Relaxed structures from a DFT study of S substituting for Al at the metastable form of the coincidence interface of Al-terminated θ-CuAl2(001) with Ta-terminated WC-type TaN(0001)

They can include metastable forms and reference structures, such as a clean host or a free molecule. Learned potentials proposed many of the starting structures, and made any amorphous part.

A periodic cell (Al61Cu31N45STa60), relaxed in r2SCAN with the first 48 atoms held:
198
Lattice="6.0007 6.0007 0 -12.0015 6.0007 0 -0.606 -0.1212 23.9864" pbc="T T T"
Cu -1.66 2.664 0.039
Cu 0.031 4.351 0.043
Al -8.391 5.079 0.221
Al -3.814 6.517 0.208
Al -0.982 6.486 0.233
Al 1.763 6.913 0.218
Al -7.09 9.76 0.18
Al -3.794 3.675 0.252
Al -6.525 7.131 0.318
Al -4.448 9.22 0.32
Al 0.665 2.027 0.424
Al 2.387 4.179 0.419
Al 4.504 6.298 0.414
Al -0.2 8.895 1.339
N -9.244 5.205 20.308
N -4.458 6.418 20.344
N -7.236 7.208 20.335
N -5.248 9.198 20.336
N -0.849 2.811 20.407
N -3.647 3.6 20.357
N -6.449 4.395 20.377
N 1.171 4.793 20.398
N -1.64 5.608 20.356
N -12.043 5.995 20.354
N 3.167 6.791 20.399
N 0.359 7.603 20.383
N -10.034 8.004 20.353
N -2.434 8.411 20.378
N -8.046 10.007 20.364
Ta -4.007 1.992 21.831
Ta -2.058 4.021 21.84
Ta -4.83 4.807 21.794
Ta -7.667 5.622 21.779
Ta -0.032 5.969 21.827
Ta -10.415 6.375 21.762
Ta -2.847 6.792 21.793
Ta -8.406 8.381 21.798
Ta -3.663 9.628 21.781
Ta -6.42 10.367 21.802
Ta -1.217 1.165 21.878
Ta 0.796 3.179 21.876
Ta 2.786 5.175 21.927
Ta -5.641 7.603 21.858
Ta -0.816 8.777 21.917
Cu -6.507 4.689 23.848
Cu -2.725 8.471 23.845
Cu -11.469 5.581 23.948
Cu -9.609 7.434 23.943
Cu -5.822 10.928 1.947
Cu -2.861 2.03 1.973
Cu -5.354 5.359 2.047
Cu 0.623 5.553 1.978
Cu -2.662 8.056 2.05
Cu -8.304 8.498 1.955
Al -1.341 3.999 2.466
Al -9.73 6.368 2.513
Al -0.614 1.208 3.015
Al 1.418 3.268 3.021
Al -7.782 4.401 3.197
Al -3.293 5.981 3.339
Al -6.585 7.268 3.259
Al -4.618 9.19 3.26
Al -4.594 3.247 3.367
Al 2.464 6.199 3.413
Al -0.56 7.305 3.391
Al -7.691 10.331 3.368
Cu -2.552 2.317 4.347
Cu 0.344 5.22 4.337
Cu -8.701 8.165 4.307
Cu -5.549 11.29 4.305
Cu -5.641 5.271 4.379
Cu -2.615 8.257 4.413
Al -0.541 3.223 5.549
Al -6.616 3.245 5.587
Al 2.373 4.276 5.58
Al -7.746 6.172 5.581
Al 4.371 6.254 5.561
Al -10.722 7.29 5.56
Al -4.652 7.316 5.552
Al 1.323 7.358 5.639
Al -6.616 9.175 5.564
Al -3.575 10.288 5.604
Al -3.555 4.347 5.661
Al -1.697 6.238 5.674
Cu -2.58 2.28 6.73
Cu -5.634 5.3 6.726
Cu 0.351 5.283 6.748
Cu -8.734 8.231 6.735
Cu -5.67 11.271 6.728
Cu -2.634 8.271 6.883
Al -4.766 9.114 7.767
Al -7.824 10.326 7.803
Al -6.734 7.341 7.862
Al -0.535 7.48 7.886
Al -7.564 4.289 7.973
Al -1.676 4.338 7.988
Al -3.604 6.308 8.023
Al -4.605 3.397 8.056
Al 1.304 3.36 8.139
Al -9.713 6.274 8.085
Al 2.312 6.297 8.052
Al -0.533 1.211 8.199
Cu -2.609 2.305 9.047
Cu -5.676 5.517 9.061
Cu 0.144 5.538 9.126
Cu -5.789 10.909 9.106
Cu -8.604 8.344 9.19
Cu -3.404 10.133 9.485
Al -7.054 7.065 10.672
Al 0.414 7.479 10.746
Al -10.351 7.821 10.722
Al -7.847 10.155 10.717
Al -0.9 2.827 10.786
Al -3.665 3.573 10.838
Al -6.411 4.223 10.834
Al 1.393 4.569 10.833
Al -1.629 5.553 10.807
Al -4.371 6.402 10.832
Al -2.348 8.28 10.767
Al -5.24 9.157 10.8
Al 3.153 6.787 10.87
Cu -0.325 0.252 10.958
S -9.198 5.34 11.379
Ta -4.033 1.974 13.122
Ta 0.766 3.183 13.095
Ta -2.024 3.985 13.108
Ta -4.798 4.782 13.116
Ta 2.787 5.181 13.094
Ta -7.569 5.601 13.12
Ta -0.014 5.972 13.13
Ta -10.446 6.416 13.139
Ta -2.811 6.784 13.106
Ta -5.603 7.601 13.068
Ta -8.412 8.406 13.06
Ta -0.811 8.764 13.1
Ta -3.6 9.598 13.105
Ta -6.416 10.396 13.115
Ta -1.238 1.202 13.162
N -0.838 2.807 14.596
N -3.632 3.59 14.586
N -6.422 4.389 14.572
N 1.176 4.789 14.58
N -9.223 5.204 14.562
N -1.626 5.6 14.582
N -12.038 6.005 14.588
N -4.426 6.405 14.571
N 3.16 6.794 14.595
N -7.226 7.219 14.555
N 0.365 7.584 14.589
N -10.024 8.011 14.567
N -2.42 8.395 14.568
N -5.221 9.207 14.56
N -8.028 9.995 14.558
Ta -1.232 1.198 16.035
Ta -4.032 1.991 16.029
Ta 0.771 3.198 16.024
Ta -2.03 3.996 16.026
Ta -4.827 4.795 16.015
Ta 2.77 5.194 16.025
Ta -7.624 5.599 16.005
Ta -0.028 5.992 16.026
Ta -10.428 6.402 16.014
Ta -2.827 6.796 16.015
Ta -5.624 7.6 16.001
Ta -8.426 8.399 15.999
Ta -0.825 8.794 16.017
Ta -3.623 9.598 16.003
Ta -6.427 10.398 16.008
N -9.231 5.2 17.449
N -0.835 2.801 17.487
N -3.635 3.597 17.477
N -6.433 4.396 17.466
N 1.168 4.798 17.485
N -1.633 5.599 17.477
N -12.039 6.002 17.468
N -4.434 6.402 17.462
N 3.164 6.797 17.488
N -7.232 7.204 17.452
N 0.365 7.599 17.482
N -10.034 8.007 17.463
N -2.429 8.401 17.466
N -5.233 9.201 17.454
N -8.036 10.002 17.465
Ta -1.236 1.199 18.947
Ta -4.035 1.994 18.939
Ta 0.764 3.199 18.944
Ta -2.034 3.997 18.934
Ta -4.836 4.797 18.918
Ta 2.766 5.197 18.947
Ta -7.632 5.597 18.902
Ta -0.032 5.998 18.937
Ta -10.437 6.401 18.901
Ta -2.833 6.8 18.918
Ta -5.634 7.6 18.909
Ta -8.434 8.401 18.91
Ta -0.833 8.798 18.941
Ta -3.632 9.598 18.902
Ta -6.436 10.399 18.913

A periodic cell (Al61Cu31N45STa60), relaxed in r2SCAN with the first 48 atoms held:
198
Lattice="6.0007 6.0007 0 -12.0015 6.0007 0 -0.606 -0.1212 23.9864" pbc="T T T"
Cu -1.66 2.664 0.039
Cu 0.031 4.351 0.043
Al -8.391 5.079 0.221
Al -3.814 6.517 0.208
Al -0.982 6.486 0.233
Al 1.763 6.913 0.218
Al -7.09 9.76 0.18
Al -3.794 3.675 0.252
Al -6.525 7.131 0.318
Al -4.448 9.22 0.32
Al 0.665 2.027 0.424
Al 2.387 4.179 0.419
Al 4.504 6.298 0.414
Al -0.2 8.895 1.339
N -9.244 5.205 20.308
N -4.458 6.418 20.344
N -7.236 7.208 20.335
N -5.248 9.198 20.336
N -0.849 2.811 20.407
N -3.647 3.6 20.357
N -6.449 4.395 20.377
N 1.171 4.793 20.398
N -1.64 5.608 20.356
N -12.043 5.995 20.354
N 3.167 6.791 20.399
N 0.359 7.603 20.383
N -10.034 8.004 20.353
N -2.434 8.411 20.378
N -8.046 10.007 20.364
Ta -4.007 1.992 21.831
Ta -2.058 4.021 21.84
Ta -4.83 4.807 21.794
Ta -7.667 5.622 21.779
Ta -0.032 5.969 21.827
Ta -10.415 6.375 21.762
Ta -2.847 6.792 21.793
Ta -8.406 8.381 21.798
Ta -3.663 9.628 21.781
Ta -6.42 10.367 21.802
Ta -1.217 1.165 21.878
Ta 0.796 3.179 21.876
Ta 2.786 5.175 21.927
Ta -5.641 7.603 21.858
Ta -0.816 8.777 21.917
Cu -6.507 4.689 23.848
Cu -2.725 8.471 23.845
Cu -11.469 5.581 23.948
Cu -9.609 7.434 23.943
Cu -5.797 10.892 1.934
Cu -2.84 1.998 1.97
Cu 0.626 5.53 1.983
Cu -8.247 8.437 1.963
Cu -5.31 5.306 2.062
Cu -2.616 8.005 2.065
Al -1.316 3.956 2.472
Al -9.698 6.311 2.543
Al -0.571 1.164 3.019
Al 1.457 3.214 3.018
Al -7.737 4.342 3.237
Al -4.567 9.152 3.236
Al -6.512 7.201 3.282
Al -7.691 10.318 3.325
Al -4.566 3.197 3.38
Al -3.27 5.937 3.363
Al 2.467 6.166 3.406
Al -0.538 7.27 3.413
Cu -2.516 2.257 4.338
Cu 0.367 5.157 4.336
Cu -8.647 8.09 4.312
Cu -5.514 11.221 4.293
Cu -5.592 5.196 4.428
Cu -2.602 8.194 4.461
Al -6.601 9.118 5.449
Al -0.485 3.126 5.524
Al 4.399 6.155 5.527
Al -10.662 7.203 5.535
Al 2.404 4.182 5.577
Al -7.672 6.072 5.624
Al -4.638 7.209 5.56
Al -0.59 9.152 5.609
Al -3.543 10.213 5.648
Al -3.497 4.263 5.689
Al -1.672 6.205 5.725
Al 1.343 7.267 5.667
Cu -2.527 2.167 6.706
Cu 0.375 5.192 6.744
Cu -8.649 8.119 6.736
Cu -5.631 11.175 6.715
Cu -5.549 5.159 6.828
Cu -2.708 8.218 6.987
Al -5.132 8.853 7.641
Al -7.794 10.283 7.774
Al -4.536 3.123 8.001
Al -7.446 4.166 7.963
Al -1.65 4.231 7.957
Al -0.633 7.363 8.029
Al -0.424 1.149 8.064
Al 1.351 3.273 8.13
Al -9.624 6.151 8.066
Al -3.603 6.185 8.101
Al 2.305 6.218 8.109
Al -6.801 6.913 8.128
Cu -2.451 2.159 9.014
Cu 0.146 5.375 9.114
Cu -8.576 8.313 9.143
Cu -3.455 9.714 9.059
Cu -5.715 10.841 9.092
Cu -5.446 5.015 9.309
Al -3.584 3.51 10.73
Al 0.469 7.391 10.691
Al -2.296 8.384 10.743
Al -7.833 10.124 10.712
Al -0.841 2.864 10.762
Al -9.59 5.322 10.828
Al -1.658 5.596 10.782
Al -4.324 6.559 10.791
Al -7.196 7.21 10.803
Al -10.229 7.922 10.829
Al -5.184 9.158 10.823
Al 1.404 4.631 10.879
Al 3.258 6.751 10.878
Cu -0.152 0.242 10.969
S -6.493 4.44 11.276
Ta -4.039 1.98 13.081
Ta 0.763 3.201 13.112
Ta -2.038 4.001 13.08
Ta -4.826 4.802 13.081
Ta 2.795 5.194 13.111
Ta -7.647 5.619 13.082
Ta -0.021 5.976 13.123
Ta -10.427 6.42 13.144
Ta -2.808 6.798 13.093
Ta -5.613 7.61 13.08
Ta -8.435 8.43 13.094
Ta -0.82 8.777 13.079
Ta -3.619 9.598 13.122
Ta -6.405 10.415 13.106
Ta -1.23 1.216 13.16
N -6.437 4.406 14.544
N -0.845 2.821 14.592
N -3.645 3.602 14.559
N 1.172 4.802 14.585
N -9.238 5.211 14.576
N -1.635 5.607 14.571
N -12.042 6.014 14.586
N -4.434 6.411 14.556
N 3.159 6.807 14.586
N -7.239 7.221 14.551
N 0.36 7.596 14.571
N -10.034 8.025 14.583
N -2.425 8.4 14.565
N -5.231 9.214 14.563
N -8.027 10.014 14.574
Ta -1.238 1.207 16.032
Ta -4.037 2.002 16.013
Ta 0.765 3.208 16.029
Ta -2.038 4.004 16.015
Ta -4.833 4.801 16
Ta 2.767 5.205 16.028
Ta -7.631 5.606 15.998
Ta -0.033 6.002 16.02
Ta -10.434 6.409 16.017
Ta -2.832 6.801 16.008
Ta -5.631 7.604 15.998
Ta -8.431 8.408 16.008
Ta -0.831 8.801 16.008
Ta -3.629 9.603 16.004
Ta -6.432 10.407 16.012
N -0.84 2.808 17.485
N -3.64 3.603 17.468
N -6.437 4.401 17.456
N 1.164 4.806 17.486
N -9.235 5.204 17.451
N -1.637 5.604 17.471
N -12.043 6.008 17.469
N -4.438 6.404 17.456
N 3.16 6.806 17.485
N -7.235 7.206 17.451
N 0.363 7.606 17.475
N -10.039 8.013 17.467
N -2.431 8.404 17.462
N -5.236 9.204 17.454
N -8.04 10.01 17.468
Ta -1.238 1.203 18.946
Ta -4.038 1.998 18.934
Ta 0.762 3.202 18.945
Ta -2.038 4.001 18.93
Ta -4.839 4.799 18.913
Ta 2.764 5.202 18.947
Ta -7.634 5.598 18.899
Ta -0.034 6.002 18.934
Ta -10.439 6.404 18.903
Ta -2.835 6.802 18.915
Ta -5.636 7.601 18.908
Ta -8.436 8.404 18.912
Ta -0.835 8.8 18.936
Ta -3.633 9.599 18.902
Ta -6.438 10.402 18.914

A slab (Al61Cu31N45STa60), relaxed in r2SCAN with the first 48 atoms held:
198
Lattice="6.0007 6.0007 0 -12.0015 6.0007 0 0 0 35.87" pbc="T T F"
N 1.967 2.003 13.746
N -9.244 5.205 13.701
N -1.64 5.608 13.749
N 5.959 5.995 13.748
N -4.458 6.418 13.737
N -7.236 7.208 13.728
N -5.248 9.198 13.729
N -0.849 2.811 13.8
N -3.647 3.6 13.75
N 3.955 4.006 13.758
N -6.449 4.395 13.77
N 1.171 4.793 13.791
N 3.167 6.791 13.792
N 0.359 7.603 13.777
N -2.434 8.411 13.771
Ta -2.058 4.021 15.233
Ta -4.83 4.807 15.187
Ta -7.667 5.622 15.172
Ta -0.032 5.969 15.22
Ta -10.415 6.375 15.155
Ta -2.847 6.792 15.186
Ta 1.994 7.993 15.224
Ta -8.406 8.381 15.191
Ta -3.663 9.628 15.174
Ta -6.42 10.367 15.196
Ta -1.217 1.165 15.271
Ta 0.796 3.179 15.269
Ta 2.786 5.175 15.32
Ta -5.641 7.603 15.251
Ta -0.816 8.777 15.311
Cu -6.507 4.689 17.241
Cu -2.725 8.471 17.238
Cu -9.609 7.434 17.337
Cu -5.468 11.582 17.341
Cu -2.266 2.542 17.418
Cu -0.575 4.23 17.422
Al -4.4 3.554 17.631
Al -8.997 4.958 17.6
Al -4.42 6.395 17.588
Al -1.588 6.365 17.612
Al 1.157 6.792 17.597
Al -7.696 9.639 17.56
Al -7.13 7.01 17.697
Al -5.054 9.099 17.7
Al 0.059 1.906 17.804
Al 1.781 4.058 17.799
Al 3.898 6.176 17.794
Al -0.806 8.773 18.719
S 0.318 7.649 4.721
Ta -1.239 1.204 6.524
Ta -3.998 2.01 6.493
Ta 0.758 3.2 6.524
Ta -2.031 3.993 6.527
Ta -4.831 4.816 6.511
Ta 2.773 5.189 6.524
Ta -7.652 5.614 6.506
Ta -0.048 5.96 6.492
Ta -10.45 6.41 6.505
Ta -2.855 6.793 6.512
Ta -5.64 7.601 6.498
Ta -8.45 8.406 6.504
Ta -0.882 8.844 6.485
Ta -3.652 9.613 6.506
Ta -6.445 10.41 6.505
N 0.357 7.605 7.944
N 1.956 2.006 7.986
N -0.84 2.801 7.999
N -3.639 3.604 7.99
N 3.952 4.01 7.982
N -6.445 4.412 7.98
N 1.162 4.797 7.994
N -9.248 5.209 7.977
N -1.643 5.601 7.99
N 5.956 6.006 7.986
N -4.438 6.399 7.973
N 3.165 6.8 7.994
N -7.246 7.21 7.975
N -2.45 8.406 7.98
N -5.249 9.207 7.975
Ta -1.238 1.199 9.422
Ta 0.762 3.2 9.422
Ta -2.035 3.997 9.42
Ta -4.837 4.795 9.404
Ta 2.761 5.201 9.419
Ta -7.638 5.599 9.399
Ta -0.036 6.001 9.406
Ta -10.44 6.4 9.403
Ta -2.834 6.798 9.405
Ta -5.638 7.599 9.398
Ta 1.961 7.998 9.406
Ta -8.439 8.401 9.404
Ta -0.837 8.799 9.4
Ta -3.638 9.599 9.399
Ta -6.44 10.4 9.404
N -9.241 5.202 10.849
N 1.958 2.006 10.862
N -0.841 2.802 10.884
N -3.642 3.598 10.869
N 3.956 4.006 10.865
N -6.441 4.396 10.86
N 1.16 4.803 10.881
N -1.637 5.603 10.869
N 5.955 6.004 10.862
N -4.441 6.402 10.857
N 3.159 6.802 10.881
N -7.24 7.204 10.852
N 0.36 7.602 10.868
N -2.435 8.402 10.86
N -5.242 9.202 10.852
Ta -1.24 1.201 12.339
Ta 0.76 3.201 12.338
Ta -2.038 3.999 12.326
Ta -4.84 4.797 12.31
Ta 2.762 5.2 12.341
Ta -7.636 5.597 12.295
Ta -0.035 6 12.326
Ta -10.441 6.402 12.295
Ta -2.836 6.801 12.31
Ta -5.638 7.6 12.303
Ta 1.961 7.997 12.327
Ta -8.439 8.402 12.306
Ta -0.837 8.798 12.33
Ta -3.636 9.598 12.296
Ta -6.441 10.4 12.307
Cu -3.452 1.909 19.345
Cu 0.044 5.409 19.348
Cu -8.823 8.349 19.327
Cu -6.387 10.784 19.322
Cu -5.915 5.187 19.438
Cu -3.228 7.898 19.443
Al -1.912 3.867 19.821
Al -10.277 6.238 19.875
Al -1.158 1.065 20.375
Al 0.885 3.122 20.38
Al -8.305 4.287 20.583
Al -7.083 7.116 20.628
Al -5.152 9.068 20.637
Al 3.761 4.207 20.741
Al -3.85 5.817 20.717
Al -1.123 7.14 20.75
Al -5.173 3.093 20.756
Al 1.907 6.055 20.751
Cu -3.082 2.17 21.7
Cu -0.202 5.063 21.705
Cu -9.193 8.026 21.66
Cu -6.069 11.157 21.683
Cu -6.145 5.127 21.804
Cu -3.153 8.126 21.799
Al 0.811 1.149 22.899
Al -1.082 3.054 22.921
Al 1.871 4.144 22.906
Al 3.865 6.102 22.922
Al -7.08 9.08 22.945
Al -8.199 6.055 23.004
Al -2.2 6.073 23.045
Al -5.187 7.151 22.971
Al 0.803 7.184 22.996
Al -1.116 9.107 22.989
Al -4.105 10.183 23.007
Al -4.08 4.177 23.059
Cu -3.119 2.106 24.131
Cu -0.156 5.116 24.123
Cu -9.165 8.128 24.06
Cu -6.137 5.128 24.219
Cu -3.16 8.135 24.172
Cu -6.141 11.129 24.157
Al 3.799 4.157 25.229
Al -1.105 1.14 25.291
Al -5.151 3.076 25.346
Al 0.78 3.063 25.253
Al -2.185 4.139 25.31
Al -10.125 6.096 25.307
Al 1.892 6.078 25.269
Al -7.086 7.206 25.283
Al -1.071 7.216 25.332
Al -8.187 4.199 25.375
Al -4.09 6.087 25.38
Al -5.199 9.118 25.373
Cu -9.155 8.142 26.508
Cu -3.142 8.148 26.536
Cu -0.167 5.167 26.578
Cu -3.067 2.071 26.696
Cu -6.122 5.136 26.69
Cu -6.173 11.168 26.742
Al 3.305 5.533 27.536
Al 0.722 7.314 27.501
Al -7.03 8.961 27.5
Al -4.06 4.211 27.6
Al -8.097 6.165 27.617
Cu -0.967 1.289 27.792
Al 1.374 3.662 27.829
Al -2.133 6.246 27.783
Al -5.116 7.146 27.813
Al -1.168 9.146 27.813
Al -4.057 10.144 27.763
Al -1.463 3.616 27.931
Al -10.643 6.818 27.935
Al -3.162 8.179 29.305

A slab (Al61Cu31N45STa60), relaxed in r2SCAN with the first 48 atoms held:
198
Lattice="6.0007 6.0007 0 -12.0015 6.0007 0 0 0 35.87" pbc="T T F"
N 1.967 2.003 13.746
N -9.244 5.205 13.701
N -1.64 5.608 13.749
N 5.959 5.995 13.748
N -4.458 6.418 13.737
N -7.236 7.208 13.728
N -5.248 9.198 13.729
N -0.849 2.811 13.8
N -3.647 3.6 13.75
N 3.955 4.006 13.758
N -6.449 4.395 13.77
N 1.171 4.793 13.791
N 3.167 6.791 13.792
N 0.359 7.603 13.777
N -2.434 8.411 13.771
Ta -2.058 4.021 15.233
Ta -4.83 4.807 15.187
Ta -7.667 5.622 15.172
Ta -0.032 5.969 15.22
Ta -10.415 6.375 15.155
Ta -2.847 6.792 15.186
Ta 1.994 7.993 15.224
Ta -8.406 8.381 15.191
Ta -3.663 9.628 15.174
Ta -6.42 10.367 15.196
Ta -1.217 1.165 15.271
Ta 0.796 3.179 15.269
Ta 2.786 5.175 15.32
Ta -5.641 7.603 15.251
Ta -0.816 8.777 15.311
Cu -6.507 4.689 17.241
Cu -2.725 8.471 17.238
Cu -9.609 7.434 17.337
Cu -5.468 11.582 17.341
Cu -2.266 2.542 17.418
Cu -0.575 4.23 17.422
Al -4.4 3.554 17.631
Al -8.997 4.958 17.6
Al -4.42 6.395 17.588
Al -1.588 6.365 17.612
Al 1.157 6.792 17.597
Al -7.696 9.639 17.56
Al -7.13 7.01 17.697
Al -5.054 9.099 17.7
Al 0.059 1.906 17.804
Al 1.781 4.058 17.799
Al 3.898 6.176 17.794
Al -0.806 8.773 18.719
Ta -1.244 1.205 6.514
Ta 0.756 3.206 6.514
Ta -2.041 4.003 6.514
Ta -4.841 4.802 6.507
Ta 2.757 5.206 6.515
Ta -7.642 5.603 6.5
Ta -0.041 6.003 6.515
Ta -10.445 6.406 6.503
Ta -2.84 6.802 6.507
Ta -5.642 7.604 6.5
Ta 1.959 8.003 6.515
Ta -8.445 8.406 6.504
Ta -0.84 8.802 6.508
Ta -3.642 9.604 6.5
Ta -6.445 10.406 6.504
N 1.955 2.007 7.98
N -0.843 2.805 7.99
N -3.642 3.602 7.987
N 3.955 4.007 7.981
N -6.442 4.402 7.979
N 1.157 4.805 7.99
N -9.245 5.205 7.973
N -1.641 5.603 7.987
N 5.955 6.007 7.98
N -4.442 6.403 7.978
N 3.157 6.805 7.991
N -7.245 7.206 7.973
N 0.358 7.604 7.988
N -2.441 8.404 7.979
N -5.245 9.206 7.974
Ta -1.239 1.199 9.416
Ta 0.762 3.2 9.416
Ta -2.037 3.998 9.415
Ta -4.837 4.797 9.405
Ta 2.762 5.2 9.417
Ta -7.637 5.598 9.396
Ta -0.036 5.998 9.416
Ta -10.44 6.4 9.399
Ta -2.836 6.798 9.405
Ta -5.637 7.599 9.397
Ta 1.964 7.998 9.416
Ta -8.439 8.401 9.401
Ta -0.836 8.798 9.41
Ta -3.637 9.599 9.396
Ta -6.439 10.401 9.402
N -9.241 5.201 10.846
N 1.957 2.006 10.859
N -0.841 2.802 10.879
N -3.64 3.599 10.87
N 3.957 4.005 10.863
N -6.441 4.398 10.861
N 1.161 4.802 10.88
N -1.638 5.602 10.87
N 5.956 6.005 10.86
N -4.441 6.402 10.858
N 3.16 6.801 10.881
N -7.24 7.203 10.851
N 0.36 7.602 10.875
N -2.436 8.402 10.861
N -5.242 9.202 10.851
Ta -1.239 1.201 12.338
Ta 0.761 3.2 12.337
Ta -2.038 3.999 12.325
Ta -4.84 4.798 12.311
Ta 2.763 5.199 12.34
Ta -7.637 5.597 12.295
Ta -0.035 6 12.329
Ta -10.441 6.402 12.294
Ta -2.836 6.801 12.311
Ta -5.639 7.6 12.303
Ta 1.962 7.997 12.33
Ta -8.439 8.402 12.305
Ta -0.837 8.799 12.333
Ta -3.636 9.598 12.295
Ta -6.441 10.4 12.306
Cu -8.843 8.352 19.319
Cu -6.398 10.801 19.314
Cu -3.433 1.901 19.375
Cu -5.896 5.174 19.428
Cu 0.043 5.402 19.362
Cu -3.223 7.864 19.422
Al -1.898 3.851 19.829
Al -10.285 6.242 19.868
Al -1.178 1.077 20.392
Al 0.881 3.124 20.381
Al -8.332 4.284 20.554
Al -7.104 7.115 20.602
Al -5.172 9.058 20.597
Al 3.739 4.219 20.716
Al -3.842 5.79 20.716
Al -5.17 3.063 20.764
Al 1.883 6.052 20.782
Al -1.122 7.125 20.757
Cu -0.227 5.031 21.733
Cu -9.208 8.04 21.659
Cu -6.087 11.171 21.661
Cu -3.125 2.129 21.785
Cu -6.167 5.109 21.763
Cu -3.173 8.118 21.757
Al 0.792 1.173 22.888
Al 1.833 4.123 22.927
Al -8.227 6.071 22.938
Al 3.835 6.098 22.944
Al -5.208 7.14 22.904
Al -7.094 9.054 22.862
Al -1.144 9.082 22.932
Al -4.105 10.194 22.921
Al -1.137 3.041 23.006
Al -2.255 6.038 23.028
Al -4.117 4.139 23.068
Al 0.785 7.14 23.056
Cu -6.182 5.127 24.144
Cu -9.182 8.113 24.107
Cu -3.208 8.123 24.134
Cu -6.138 11.149 24.102
Cu -0.204 5.105 24.159
Cu -3.175 2.065 24.253
Al 3.772 4.192 25.017
Al -7.125 7.2 25.225
Al -5.219 9.108 25.219
Al -5.272 3.032 25.33
Al 0.782 3.08 25.333
Al -8.249 4.206 25.259
Al -10.121 6.126 25.268
Al -1.162 7.2 25.278
Al -1.146 1.118 25.439
Al -2.34 4.165 25.371
Al -4.171 6.097 25.367
Al 1.837 6 25.519
Cu -6.214 5.141 26.561
Cu -0.355 5.136 26.581
Cu -3.251 8.16 26.558
Cu -6.117 11.103 26.621
Cu -9.084 8.365 26.687
Cu -3.255 2.05 26.774
Al 3.655 4.707 27.541
Al -8.216 6.175 27.535
Al -6.657 8.711 27.464
Al -3.999 10.295 27.494
Al 0.962 1.221 27.602
Al -1.141 3.072 27.584
Al -4.313 4.058 27.628
Al -2.176 6.296 27.644
Al -1.237 9.148 27.552
Al 0.486 7.215 27.732
Al -4.969 6.842 27.877
Cu -1.367 0.783 28.044
Al 1.267 4.068 28.019
Al 2.501 6.464 29.111
S -3.582 5.493 29.284
